Relaxed point defects in Zn8TeSe7 (F-43m)

Each is one defect in a periodic cell, named by the atoms that it adds and removes. Nearby atoms may have rearranged, and its site needn't be the most stable one. Unless it was free, the lattice is the bulk crystal's, which may come from another functional.

One Se vacancy (Se27Te4Zn32, charge -2), relaxed in r2SCAN:
63
Lattice="0 11.4507 0 -11.4507 0 0 0 0 11.4507" pbc="T T T"
Se -8.544 8.592 0.002
Se -5.648 0.142 0.132
Te -5.864 5.502 0.219
Zn -9.987 1.45 1.447
Zn -1.388 4.334 1.387
Zn -9.977 7.157 1.437
Zn -7.111 10.089 1.408
Zn -4.292 7.134 1.462
Zn -1.528 9.939 1.477
Zn -4.155 2.048 1.982
Zn -7.222 3.678 2.037
Se -2.807 5.747 2.835
Se -8.623 11.423 2.841
Se -2.831 0.004 2.873
Se -11.449 2.86 2.862
Se -8.598 5.723 2.883
Se -11.449 8.586 2.856
Se -5.728 8.587 2.859
Zn -4.155 3.776 3.715
Zn -7.266 1.958 3.764
Zn -1.514 7.254 4.238
Zn -4.284 10.04 4.238
Zn -1.397 1.395 4.326
Zn -9.987 4.274 4.271
Zn -7.112 7.095 4.306
Zn -9.993 10.007 4.279
Te -5.849 0.211 5.515
Se -5.643 5.585 5.576
Se -8.624 2.881 5.749
Se -2.827 2.852 5.724
Se -8.55 8.578 5.719
Se -2.921 8.616 5.731
Te -0.041 5.763 5.76
Se -11.416 11.418 5.753
Zn -4.285 1.487 7.136
Zn -7.11 4.311 7.081
Zn -4.367 7.092 7.078
Zn -7.152 10.047 7.123
Zn -9.995 1.442 7.163
Zn -1.521 4.248 7.239
Zn -9.928 7.216 7.217
Zn -1.451 10.025 7.151
Se -8.552 0 8.592
Se -11.449 2.862 8.589
Se -5.728 2.864 8.586
Se -8.543 5.716 8.579
Se -2.924 5.739 8.608
Se -5.731 8.585 8.584
Se -0.008 8.586 8.586
Se -2.923 11.442 8.558
Zn -1.518 1.484 9.924
Zn -9.978 4.284 10.014
Zn -4.289 4.263 10.037
Zn -7.145 7.129 10.041
Zn -1.453 7.16 10.016
Zn -9.93 9.956 9.956
Zn -7.114 1.413 10.075
Zn -4.371 10.093 10.081
Se -8.601 2.837 11.445
Se -2.812 2.888 11.43
Se -11.406 5.757 11.416
Se -2.926 8.564 11.436
Te -0.044 11.414 11.412

One Te vacancy (Se28Te3Zn32, charge +2), relaxed in r2SCAN:
63
Lattice="0 11.4507 0 -11.4507 0 0 0 0 11.4507" pbc="T T T"
Se -2.848 2.841 0.03
Se -8.61 8.603 0.031
Zn -4.335 1.424 1.418
Zn -1.425 4.332 1.42
Zn -10.03 7.117 1.418
Zn -7.119 10.027 1.419
Zn -7.209 4.243 1.48
Zn -4.242 7.209 1.482
Zn -9.727 1.725 1.712
Zn -1.729 9.726 1.715
Se -2.853 0.032 2.844
Se -0.036 2.842 2.844
Se -11.421 8.601 2.843
Se -8.61 11.415 2.843
Se -5.729 2.857 2.856
Se -8.595 5.723 2.855
Se -2.864 5.72 2.856
Se -5.731 8.588 2.856
Zn -7.208 1.485 4.236
Zn -9.966 4.243 4.236
Zn -1.49 7.207 4.235
Zn -4.245 9.961 4.236
Zn -1.425 1.424 4.328
Zn -4.304 4.302 4.295
Zn -7.15 7.148 4.294
Zn -10.028 10.027 4.328
Te -5.726 0 5.725
Se -8.59 2.861 5.721
Se -2.864 2.858 5.719
Se -5.728 5.725 5.72
Te -0.001 5.726 5.726
Se -8.594 8.587 5.718
Se -2.865 8.586 5.723
Se -0.003 11.449 5.722
Zn -10.023 1.428 7.108
Zn -7.146 4.305 7.142
Zn -4.304 7.147 7.144
Zn -1.426 10.024 7.109
Zn -4.239 1.485 7.203
Zn -1.487 4.239 7.203
Zn -9.966 7.213 7.204
Zn -7.212 9.963 7.202
Se -8.602 0.04 8.598
Se -11.413 2.848 8.599
Se -5.726 2.859 8.584
Se -8.591 5.724 8.584
Se -2.863 5.722 8.587
Se -5.73 8.588 8.586
Se -0.04 8.601 8.602
Se -2.852 11.41 8.601
Zn -1.721 1.72 9.719
Zn -9.729 9.733 9.72
Zn -7.112 1.428 10.019
Zn -4.241 4.242 9.96
Zn -10.023 4.338 10.018
Zn -1.426 7.114 10.02
Zn -7.211 7.21 9.96
Zn -4.339 10.025 10.019
Se -8.603 2.848 11.406
Te -5.726 5.725 11.447
Se -0.005 5.721 11.447
Se -2.853 8.599 11.409
Se -5.728 11.448 11.448

One Te vacancy (Se28Te3Zn32, charge -2), relaxed in r2SCAN:
63
Lattice="0 11.4507 0 -11.4507 0 0 0 0 11.4507" pbc="T T T"
Se -2.809 2.785 0.004
Zn -10.016 0.989 0.849
Zn -1.541 10.404 1.031
Zn -4.305 1.46 1.444
Zn -1.393 4.232 1.413
Zn -10.066 7.238 1.404
Zn -7.149 10.001 1.437
Zn -7.249 4.257 1.466
Zn -4.22 7.187 1.477
Se -11.38 2.685 2.67
Se -0.09 8.762 2.684
Se -8.619 0.002 2.799
Se -8.641 5.752 2.839
Se -2.905 0.016 2.88
Se -5.753 2.89 2.874
Se -2.827 5.699 2.853
Se -5.716 8.562 2.875
Zn -10.029 4.165 4.134
Zn -1.433 7.288 4.145
Zn -1.39 1.434 4.226
Zn -7.257 1.479 4.212
Zn -10.064 10.034 4.214
Zn -4.268 4.291 4.299
Zn -7.188 7.153 4.288
Zn -4.226 9.962 4.253
Te -5.731 0.01 5.731
Se -0.001 0 5.717
Se -8.625 2.871 5.714
Se -2.814 2.855 5.714
Se -5.728 5.726 5.712
Te -0.001 5.727 5.707
Se -8.641 8.597 5.694
Se -2.829 8.582 5.733
Zn -7.171 4.306 7.139
Zn -4.271 7.141 7.145
Zn -10.058 1.466 7.204
Zn -4.157 1.46 7.234
Zn -7.26 9.976 7.196
Zn -1.391 10.009 7.211
Zn -1.397 4.155 7.286
Zn -10.039 7.304 7.279
Se -8.587 0.031 8.593
Se -5.683 2.883 8.557
Se -8.625 5.73 8.573
Se -2.818 5.724 8.581
Se -5.757 8.566 8.553
Se -0.06 2.7 8.742
Se -2.805 11.431 8.653
Se -11.382 8.762 8.75
Zn -7.129 1.463 9.982
Zn -10.057 4.24 9.974
Zn -4.16 4.211 9.977
Zn -7.27 7.24 9.97
Zn -1.386 7.213 9.994
Zn -4.306 9.996 9.979
Zn -10.001 10.72 10.555
Zn -1.4 0.659 10.782
Se -8.573 2.869 11.413
Se -11.449 5.725 11.44
Te -5.728 5.718 11.429
Se -2.904 8.555 11.418
Se -8.635 8.665 11.438
Se -5.723 11.45 11.444

One interstitial Se atom (Se29Te4Zn32, charge -2), relaxed in r2SCAN:
65
Lattice="0 11.4507 0 -11.4507 0 0 0 0 11.4507" pbc="T T T"
Se -0.011 5.662 0.009
Zn -9.824 1.432 1.436
Zn -4.212 1.452 1.439
Zn -7.328 4.259 1.42
Zn -10.011 7.119 1.38
Zn -4.249 7.309 1.435
Zn -1.425 9.803 1.422
Zn -7.133 9.998 1.38
Zn -1.476 4.198 1.48
Se -11.095 2.837 2.849
Se -6.051 2.855 2.813
Se -8.576 5.789 2.842
Se -2.846 6.027 2.84
Se -11.342 8.554 2.841
Se -5.793 8.564 2.839
Se -2.823 11.074 2.822
Se -8.565 11.34 2.839
Se -2.863 2.814 2.868
Zn -7.298 1.445 4.231
Zn -1.44 1.467 4.234
Zn -4.23 4.237 4.209
Zn -1.44 7.308 4.245
Zn -4.241 9.833 4.232
Zn -9.827 4.252 4.254
Zn -7.126 7.125 4.288
Zn -10.001 10 4.288
Te -5.679 0.002 5.678
Te -11.448 5.695 5.696
Se -5.691 5.679 5.687
Se -8.562 8.565 5.715
Se -11.445 11.437 5.688
Se -8.567 2.834 5.786
Se -2.845 8.565 5.786
Se -2.819 2.855 6.053
Zn -10 1.382 7.127
Zn -7.133 4.287 7.129
Zn -4.29 7.123 7.123
Zn -1.385 9.995 7.13
Zn -9.954 7.176 7.17
Zn -7.162 9.967 7.159
Zn -4.232 1.443 7.3
Zn -1.423 4.257 7.33
Se -11.339 2.832 8.573
Se -5.791 2.833 8.565
Se -8.573 5.71 8.568
Se -2.846 5.788 8.576
Se -11.416 8.556 8.572
Se -5.718 8.563 8.558
Se -2.841 11.337 8.565
Se -8.564 11.407 8.561
Zn -1.437 1.431 9.822
Zn -4.259 4.248 9.827
Zn -7.176 7.176 9.948
Zn -7.128 1.381 9.999
Zn -10.007 4.291 10.008
Zn -1.383 7.118 10.011
Zn -9.959 9.959 9.955
Zn -4.295 9.999 9.998
Se -2.851 2.833 11.097
Se -8.571 2.832 11.34
Se -2.845 8.554 11.339
Te -5.701 5.699 11.442
Se -8.574 8.557 11.413
Te -11.442 11.436 11.442
Se -5.689 11.438 11.444

One interstitial Se atom (Se29Te4Zn32, charge -1, atomic moments summing to 0.7 μB), loosely relaxed in r2SCAN:
65
Lattice="0 11.4507 0 -11.4507 0 0 0 0 11.4507" pbc="T T T"
Zn -4.297 1.539 1.332
Zn -9.798 1.398 1.436
Zn -1.39 4.123 1.351
Zn -7.333 4.279 1.436
Zn -10.029 7.138 1.4
Zn -4.258 7.229 1.448
Zn -1.419 9.884 1.431
Zn -7.114 9.976 1.393
Se -11.085 2.814 2.849
Se -2.835 2.815 2.8
Se -6.036 2.872 2.841
Se -8.553 11.314 2.849
Se -2.809 11.253 2.829
Se -8.578 5.812 2.854
Se -2.866 5.859 2.858
Se -11.406 8.554 2.851
Se -5.73 8.569 2.85
Zn -7.304 1.436 4.242
Zn -1.45 7.221 4.248
Zn -4.226 9.918 4.234
Zn -1.353 1.51 4.286
Zn -4.296 4.193 4.301
Zn -9.82 4.252 4.254
Zn -7.119 7.154 4.296
Zn -10.013 9.981 4.292
Te -11.425 5.682 5.709
Se -5.708 5.695 5.707
Se -8.57 8.565 5.72
Se -2.846 8.564 5.728
Se -11.431 11.43 5.703
Te -5.701 11.449 5.7
Se -8.566 2.839 5.784
Se -2.836 2.857 6.012
Zn -9.987 1.383 7.13
Zn -7.15 4.298 7.137
Zn -4.3 7.159 7.114
Zn -1.384 9.971 7.11
Zn -9.952 7.182 7.188
Zn -7.178 9.955 7.181
Zn -4.242 1.436 7.306
Zn -1.435 4.266 7.325
Se -2.843 11.312 8.548
Se -11.35 2.832 8.559
Se -5.792 2.842 8.559
Se -8.58 5.707 8.579
Se -2.851 5.814 8.564
Se -11.43 8.554 8.578
Se -5.714 8.569 8.574
Se -8.567 11.413 8.572
Zn -1.426 1.396 9.788
Zn -4.261 4.267 9.797
Zn -7.187 7.184 9.95
Zn -9.944 9.938 9.95
Zn -7.133 1.388 9.995
Zn -10.004 4.278 10.006
Zn -1.402 7.139 10.027
Zn -4.286 9.987 10.019
Se -2.848 2.823 11.052
Se -8.565 2.833 11.358
Se -11.449 5.675 11.447
Te -5.711 5.684 11.423
Se -8.574 8.553 11.433
Se -2.848 8.558 11.412
Te -11.425 11.441 11.423
Se -5.701 11.434 11.438

One interstitial Te atom (Se28Te5Zn32, charge -2), loosely relaxed in r2SCAN:
65
Lattice="0 11.4507 0 -11.4507 0 0 0 0 11.4507" pbc="T T T"
Se -0.046 5.583 0.042
Te -0.016 0.121 0.051
Te -5.623 5.956 0.051
Zn -4.616 1.638 1.045
Zn -1.32 9.723 1.276
Zn -7.231 4.453 1.372
Zn -10.066 7.09 1.375
Zn -9.899 1.586 1.545
Zn -7.188 9.946 1.499
Zn -1.593 3.979 1.583
Zn -4.067 7.675 1.654
Se -3.409 10.012 2.28
Te -2.59 1.56 2.593
Se -5.905 2.965 2.72
Se -8.592 5.804 2.837
Se -2.832 5.805 2.81
Se -8.579 0.012 2.868
Se -11.355 8.546 2.867
Se -11.112 3.028 3.044
Se -6.074 8.445 3.044
Zn -3.752 3.711 3.741
Zn -7.194 1.539 4.192
Zn -1.465 7.213 4.231
Zn -9.96 10.002 4.276
Zn -9.713 4.366 4.37
Zn -4.388 9.741 4.365
Zn -7.271 7.024 4.498
Zn -1.071 1.65 4.617
Te -5.646 0.096 5.678
Se -5.698 5.64 5.686
Se -8.494 2.863 5.81
Te -11.358 5.797 5.757
Se -2.83 8.549 5.793
Se -8.591 8.636 5.8
Se -11.356 11.382 5.8
Se -2.741 2.939 5.899
Zn -4.394 7.138 7.062
Zn -9.968 1.448 7.174
Zn -7.102 4.382 7.169
Zn -1.426 9.992 7.191
Zn -7.158 10.062 7.17
Zn -4.205 1.562 7.251
Zn -1.38 4.333 7.271
Zn -9.917 7.272 7.285
Se -2.861 5.797 8.447
Se -5.739 8.62 8.531
Se -8.579 0.017 8.588
Se -2.848 0.005 8.567
Se -11.387 2.874 8.594
Se -5.773 2.891 8.586
Se -8.568 5.745 8.635
Se -11.397 8.625 8.618
Zn -4.374 4.492 9.787
Zn -1.528 1.552 9.928
Zn -1.281 6.966 9.872
Zn -7.16 1.426 10.004
Zn -7.198 7.273 9.983
Zn -4.222 9.956 9.969
Zn -9.991 10.064 10.017
Zn -9.999 4.314 10.054
Se -3.027 3.044 11.091
Se -2.687 8.425 11.077
Se -8.538 2.899 11.428
Se -8.655 8.606 11.448
Se -5.81 11.336 11.357

One interstitial Te atom (Se28Te5Zn32, charge -1, atomic moments summing to 0.6 μB), loosely relaxed in r2SCAN:
65
Lattice="0 11.4507 0 -11.4507 0 0 0 0 11.4507" pbc="T T T"
Se -0.006 5.653 0.027
Se -8.617 8.623 -0.001
Te -0.064 0.056 0.085
Zn -4.582 1.747 1.007
Zn -7.32 4.354 1.415
Zn -10.045 7.15 1.39
Zn -1.444 9.735 1.395
Zn -9.923 1.519 1.544
Zn -1.453 4.125 1.495
Zn -4.256 7.207 1.484
Zn -7.116 9.976 1.453
Se -3.446 10.535 2.349
Te -2.503 1.636 2.614
Se -5.898 2.936 2.743
Se -2.822 5.735 2.833
Se -8.566 5.846 2.835
Se -5.866 8.42 2.902
Se -11.403 8.555 2.884
Se -8.552 11.416 2.861
Se -11.079 3.059 3.01
Zn -3.859 3.767 3.894
Zn -7.193 1.492 4.205
Zn -1.461 7.185 4.249
Zn -4.325 9.722 4.349
Zn -9.954 9.992 4.286
Zn -9.697 4.401 4.367
Zn -7.144 7.054 4.415
Zn -1.014 1.711 4.65
Te -5.649 0.032 5.679
Se -5.64 5.636 5.662
Se -8.493 2.858 5.785
Te -11.376 5.77 5.766
Se -2.806 8.549 5.782
Se -8.543 8.602 5.752
Se -11.347 11.389 5.796
Se -2.738 2.928 5.944
Zn -7.091 4.379 7.124
Zn -4.376 7.149 7.065
Zn -9.964 1.458 7.171
Zn -4.196 1.489 7.245
Zn -7.174 10.04 7.186
Zn -1.408 10.003 7.201
Zn -1.399 4.349 7.323
Zn -9.931 7.281 7.255
Se -5.772 2.857 8.53
Se -2.857 5.849 8.492
Se -5.734 8.609 8.545
Se -8.6 0.004 8.584
Se -11.392 2.868 8.604
Se -8.576 5.738 8.585
Se -11.424 8.61 8.648
Se -2.845 11.417 8.605
Zn -4.34 4.412 9.71
Zn -1.504 1.525 9.942
Zn -7.239 7.278 9.939
Zn -7.191 1.445 9.962
Zn -9.997 4.322 10.028
Zn -1.369 7.058 9.983
Zn -4.272 9.971 10.009
Zn -10.001 10.059 10.029
Se -2.955 3.081 11.098
Se -2.85 8.417 11.302
Se -5.804 11.424 11.336
Se -8.598 2.857 11.418
Te -5.754 5.769 11.392

Te in place of one Zn atom (Se28Te5Zn31, charge +2), relaxed in r2SCAN:
64
Lattice="0 11.4507 0 -11.4507 0 0 0 0 11.4507" pbc="T T T"
Se -2.9 2.867 0
Se -8.586 8.553 0
Zn -4.313 1.42 1.419
Zn -1.566 4.413 1.355
Zn -10.032 7.139 1.419
Zn -7.039 9.886 1.355
Te -9.884 1.567 1.549
Zn -7.152 4.3 1.536
Zn -4.226 7.225 1.482
Zn -1.536 9.918 1.587
Se -2.888 0.008 2.871
Se -5.73 2.845 2.86
Se -8.606 5.723 2.86
Se -2.905 5.75 2.886
Se -5.702 8.546 2.886
Se -11.444 8.565 2.87
Se -0.262 3.055 2.986
Se -8.396 11.188 2.987
Zn -7.149 1.485 4.288
Zn -9.966 4.303 4.288
Zn -4.318 4.301 4.304
Zn -7.151 7.134 4.305
Zn -1.507 7.22 4.254
Zn -4.233 9.944 4.254
Zn -1.525 1.389 4.374
Zn -10.062 9.927 4.374
Se -0.001 0 5.709
Se -8.604 2.847 5.692
Se -2.903 2.87 5.748
Se -5.735 5.717 5.728
Se -8.582 8.549 5.748
Se -2.862 8.589 5.749
Te -0.026 5.75 5.756
Te -5.702 11.426 5.756
Zn -10.025 1.428 7.121
Zn -7.163 4.289 7.119
Zn -4.304 7.149 7.147
Zn -1.423 10.029 7.138
Zn -4.225 1.47 7.232
Zn -1.518 4.253 7.209
Zn -9.982 7.226 7.232
Zn -7.2 9.934 7.209
Se -8.592 0.002 8.559
Se -5.726 2.869 8.559
Se 0 2.861 8.558
Se -8.582 5.726 8.559
Se -2.872 5.74 8.593
Se -5.713 8.58 8.593
Se -0.014 8.616 8.609
Se -2.836 11.438 8.609
Zn -7.051 1.335 9.906
Zn -1.544 1.589 9.91
Zn -4.251 4.249 9.936
Zn -10.117 4.401 9.906
Zn -7.203 7.201 9.937
Zn -9.863 9.908 9.91
Zn -1.438 7.162 10.007
Zn -4.29 10.014 10.008
Se -8.463 2.99 11.251
Te -5.715 5.738 11.439
Se -0.023 5.734 11.441
Se -2.845 8.607 11.446
Se -5.718 11.43 11.441
Te -0.053 11.399 11.395

Zn in place of one Se atom (Se27Te4Zn33, charge +4), relaxed in r2SCAN:
64
Lattice="0 11.4507 0 -11.4507 0 0 0 0 11.4507" pbc="T T T"
Te -5.711 5.708 0.019
Zn -3.944 1.104 0.951
Zn -7.621 4.568 1.155
Zn -1.32 9.756 1.286
Zn -1.389 4.351 1.374
Zn -10.045 7.187 1.399
Zn -7.179 9.989 1.387
Zn -9.997 1.5 1.45
Zn -4.268 7.25 1.472
Se -2.822 0.016 2.826
Se -11.419 2.935 2.789
Se -2.839 5.771 2.796
Se -5.775 8.588 2.821
Se -8.651 11.414 2.791
Se -8.637 5.783 2.893
Se 0.001 8.576 2.871
Zn -1.145 1.477 4.246
Zn -9.996 4.275 4.222
Zn -1.505 7.254 4.227
Zn -4.275 9.812 4.2
Zn -7.153 7.192 4.277
Zn -10.051 10.01 4.28
Zn -7.702 1.179 4.543
Zn -3.989 1.204 4.521
Zn -3.944 4.77 4.621
Se -2.822 2.897 5.71
Se -5.773 5.76 5.738
Te -0.026 5.758 5.698
Se -8.61 8.589 5.692
Se -2.878 8.604 5.73
Se -11.437 11.443 5.731
Se -8.651 2.933 5.759
Te -5.808 11.408 5.763
Zn -4.33 7.202 7.147
Zn -10.05 1.443 7.163
Zn -7.179 4.336 7.185
Zn -9.988 7.232 7.21
Zn -1.428 10.023 7.15
Zn -4.277 1.522 7.362
Zn -1.319 4.439 7.419
Zn -7.401 9.799 7.376
Se -8.61 0.031 8.586
Se -11.449 2.852 8.598
Se -5.775 2.902 8.586
Se -8.612 5.742 8.577
Se -2.917 5.771 8.59
Se -5.745 8.576 8.599
Se -0.025 8.605 8.57
Se -2.879 11.443 8.569
Zn -1.505 1.496 9.919
Zn -4.269 4.254 9.925
Zn -9.987 9.964 9.943
Zn -7.154 1.448 9.983
Zn -10.046 4.326 9.988
Zn -7.233 7.195 9.977
Zn -1.436 7.18 9.993
Zn -4.33 10.025 9.974
Te -0.025 0.025 11.416
Se -8.639 2.83 11.392
Se -2.838 2.929 11.402
Se -0.001 5.763 11.413
Se -8.611 8.596 11.432
Se -2.915 8.582 11.404
Se -5.774 11.436 11.413

Zn in place of one Se atom (Se27Te4Zn33, charge -2), relaxed in r2SCAN:
64
Lattice="0 11.4507 0 -11.4507 0 0 0 0 11.4507" pbc="T T T"
Se -8.595 2.865 0.009
Se -8.616 8.574 0.047
Zn -4.28 1.395 1.358
Zn -1.364 4.275 1.38
Zn -7.152 10.02 1.42
Zn -9.943 1.477 1.494
Zn -7.219 4.243 1.54
Zn -9.946 7.051 1.512
Zn -4.204 7.172 1.472
Zn -1.457 9.91 1.46
Se -2.798 0.022 2.806
Se -5.71 2.756 2.771
Se -2.773 5.687 2.766
Se -5.66 8.645 2.8
Se -11.409 2.864 2.866
Se -11.43 8.548 2.86
Se -8.585 11.424 2.872
Se -8.442 5.769 2.986
Zn -7.208 1.507 4.248
Zn -9.87 4.252 4.23
Zn -4.344 4.367 4.19
Zn -1.493 7.171 4.221
Zn -4.163 10.013 4.181
Zn -1.379 1.422 4.3
Zn -10.028 10.003 4.284
Zn -6.558 7.585 4.839
Se -2.833 2.809 5.668
Zn -5.705 5.414 5.702
Te -11.447 5.7 5.721
Se -2.835 8.612 5.694
Se -11.442 11.417 5.72
Te -5.723 11.427 5.723
Se -8.584 2.84 5.765
Se -8.633 8.627 5.771
Zn -4.891 7.552 6.677
Zn -10.043 1.45 7.112
Zn -1.419 10.007 7.137
Zn -4.229 1.507 7.186
Zn -1.567 4.247 7.194
Zn -7.101 4.431 7.248
Zn -9.974 7.182 7.233
Zn -7.284 10.033 7.269
Se -3 5.772 8.442
Se -8.649 0.049 8.634
Se -5.734 2.788 8.637
Se -0.029 2.868 8.567
Se -0.032 8.565 8.594
Se -2.862 11.426 8.571
Se -8.68 5.719 8.69
Se -5.809 8.661 8.676
Zn -1.488 1.477 9.935
Zn -4.219 4.249 9.889
Zn -1.504 7.056 9.928
Zn -7.252 7.191 10.003
Zn -9.978 9.93 9.969
Zn -4.273 10.017 10.024
Zn -7.139 1.419 10.057
Zn -10.074 4.275 10.052
Se -2.848 2.862 11.419
Se -11.449 5.74 11.443
Te -5.722 5.698 11.448
Se -2.848 8.554 11.413
Te -11.449 11.446 11.449
Se -5.723 11.406 11.439

Zn in place of one Se atom (Se27Te4Zn33, charge -4), relaxed in r2SCAN:
64
Lattice="0 11.4507 0 -11.4507 0 0 0 0 11.4507" pbc="T T T"
Se -2.839 2.837 0.032
Te -5.728 5.722 0.01
Se -8.612 8.61 0.032
Se -2.881 8.568 0.027
Te -0.001 11.444 0.008
Zn -4.292 1.39 1.417
Zn -1.427 4.379 1.431
Zn -10.059 7.156 1.416
Zn -7.069 10.019 1.432
Zn -9.943 1.508 1.474
Zn -7.228 4.222 1.49
Zn -1.498 9.951 1.496
Zn -4.252 7.194 1.578
Se -5.767 2.75 2.793
Se -0.032 2.837 2.841
Se -8.698 5.683 2.794
Se -8.613 11.418 2.838
Se -2.879 5.657 2.884
Se -5.787 8.568 2.884
Se -0.032 8.57 2.881
Se -2.88 11.416 2.882
Zn -7.281 1.483 4.244
Zn -9.964 4.168 4.245
Zn -1.422 1.397 4.294
Zn -1.579 7.196 4.259
Zn -4.253 9.87 4.262
Zn -10.054 10.03 4.292
Zn -4.748 4.082 4.742
Zn -7.374 6.701 4.748
Zn -5.003 6.451 4.948
Se -11.424 0.026 5.725
Se -8.518 2.928 5.73
Te -0.005 5.722 5.727
Te -5.729 11.446 5.727
Se -2.8 2.757 5.767
Se -2.874 8.573 5.8
Se -8.694 8.653 5.767
Zn -6.411 5.043 6.394
Zn -9.948 1.501 7.059
Zn -1.422 10.025 7.075
Zn -1.491 4.224 7.228
Zn -7.226 9.961 7.228
Zn -4.243 1.482 7.284
Zn -4.734 6.72 7.309
Zn -9.964 7.205 7.283
Se -5.726 2.93 8.521
Se -8.517 5.72 8.52
Se -8.587 0.045 8.591
Se -11.405 2.861 8.589
Se -0.031 8.611 8.614
Se -2.836 11.418 8.616
Se -2.808 5.687 8.683
Se -5.763 8.644 8.685
Zn -7.052 1.5 9.949
Zn -1.471 1.506 9.948
Zn -9.947 4.394 9.948
Zn -9.943 9.977 9.946
Zn -4.244 4.171 9.966
Zn -7.278 7.205 9.965
Zn -1.425 7.152 10.046
Zn -4.295 10.025 10.048
Se -5.726 0.019 11.425
Se -8.587 2.859 11.403
Se -11.429 5.722 11.422

Zn in place of one Se atom (Se27Te4Zn33, charge +3, atomic moments summing to 0.5 μB), relaxed in r2SCAN:
64
Lattice="0 11.4507 0 -11.4507 0 0 0 0 11.4507" pbc="T T T"
Se -5.746 0.002 0.001
Te -5.697 5.71 0.013
Zn -4.047 1.222 1.156
Zn -7.593 4.553 1.169
Zn -1.382 4.324 1.4
Zn -10.055 7.197 1.407
Zn -1.428 9.88 1.383
Zn -7.147 9.988 1.405
Zn -10 1.498 1.479
Zn -4.246 7.237 1.489
Se 0.001 2.883 2.841
Se -2.838 5.737 2.82
Se -5.741 8.585 2.85
Se -8.631 11.407 2.811
Se -2.829 0.004 2.901
Se -8.64 5.771 2.894
Se -0.026 8.591 2.865
Zn -4.518 1.79 3.937
Zn -9.999 4.245 4.226
Zn -1.491 7.226 4.247
Zn -4.222 9.857 4.218
Zn -1.264 1.425 4.3
Zn -7.14 7.175 4.28
Zn -10.049 9.995 4.291
Zn -7.615 1.208 4.514
Zn -4.047 4.566 4.501
Te -5.685 0.021 5.703
Se -2.827 2.824 5.721
Se -5.747 5.722 5.721
Te -0.006 5.736 5.719
Se -8.587 8.587 5.697
Se -2.863 8.581 5.747
Se -11.426 11.426 5.748
Se -8.631 2.911 5.767
Zn -10.05 1.432 7.179
Zn -7.148 4.317 7.186
Zn -9.962 7.223 7.214
Zn -4.312 7.168 7.153
Zn -1.415 10.011 7.164
Zn -4.219 1.505 7.316
Zn -1.428 4.341 7.296
Zn -7.311 9.906 7.269
Se -8.588 0.026 8.589
Se -5.741 2.873 8.588
Se -0.025 2.859 8.584
Se -8.587 5.729 8.585
Se -2.893 5.75 8.596
Se -5.733 8.604 8.569
Se 0.001 8.59 8.583
Se -2.862 11.427 8.594
Zn -1.49 1.477 9.948
Zn -4.246 4.234 9.936
Zn -7.139 1.443 9.999
Zn -10.054 4.317 9.978
Zn -7.209 7.213 9.961
Zn -1.421 7.17 10.005
Zn -9.962 9.959 9.952
Zn -4.312 10.019 10.005
Te -0.003 0.006 11.438
Se -8.641 2.829 11.403
Se -2.838 2.903 11.437
Se -11.447 5.745 11.43
Se -8.587 8.589 11.446
Se -2.893 8.579 11.425

Zn in place of one Se atom (Se27Te4Zn33, charge -3, atomic moments summing to 0.5 μB), loosely relaxed in r2SCAN:
64
Lattice="0 11.4507 0 -11.4507 0 0 0 0 11.4507" pbc="T T T"
Se -2.865 2.882 0.001
Te -5.718 5.728 0.008
Se -2.889 8.559 0.048
Te -0.002 11.449 0
Zn -4.289 1.405 1.388
Zn -10.045 7.159 1.382
Zn -9.944 1.506 1.464
Zn -7.209 4.238 1.502
Zn -1.503 4.406 1.464
Zn -7.049 9.951 1.457
Zn -1.492 9.954 1.487
Zn -4.26 7.191 1.606
Se -5.745 2.762 2.801
Se -0.064 2.838 2.806
Se -8.691 5.701 2.796
Se -8.611 11.388 2.807
Se -0.013 8.566 2.857
Se -2.88 11.433 2.857
Se -2.951 5.662 2.974
Se -5.794 8.506 2.968
Zn -7.26 1.433 4.181
Zn -10.02 4.19 4.18
Zn -1.553 7.193 4.237
Zn -4.258 9.897 4.237
Zn -1.416 1.39 4.274
Zn -10.057 10.034 4.273
Zn -7.504 6.729 4.822
Zn -4.751 3.922 4.868
Zn -5.213 6.229 5.212
Se -8.606 2.847 5.636
Te -5.716 0.002 5.727
Se -11.393 0.054 5.723
Te -11.449 5.734 5.727
Se -2.765 2.734 5.801
Se -8.711 8.684 5.796
Se -2.724 8.726 5.761
Zn -6.822 4.661 6.214
Zn -9.963 1.486 7.134
Zn -4.258 7.187 7.091
Zn -1.48 4.254 7.233
Zn -7.194 9.967 7.23
Zn -1.337 10.11 7.163
Zn -4.234 1.471 7.303
Zn -9.971 7.211 7.296
Se -5.747 2.935 8.494
Se -8.507 5.698 8.487
Se -8.561 0.043 8.604
Se -11.404 2.887 8.605
Se -2.836 5.749 8.626
Se -5.697 8.612 8.623
Se -0.017 8.612 8.645
Se -2.832 11.427 8.649
Zn -4.273 4.214 9.918
Zn -7.23 7.175 9.914
Zn -7.048 1.512 9.975
Zn -1.467 1.533 9.971
Zn -9.934 4.4 9.974
Zn -9.918 9.982 9.968
Zn -1.438 7.155 10.06
Zn -4.294 10.009 10.061
Se -8.574 2.874 11.423
Se -0.006 5.717 11.436
Se -8.567 8.582 11.446
Se -5.73 11.444 11.437
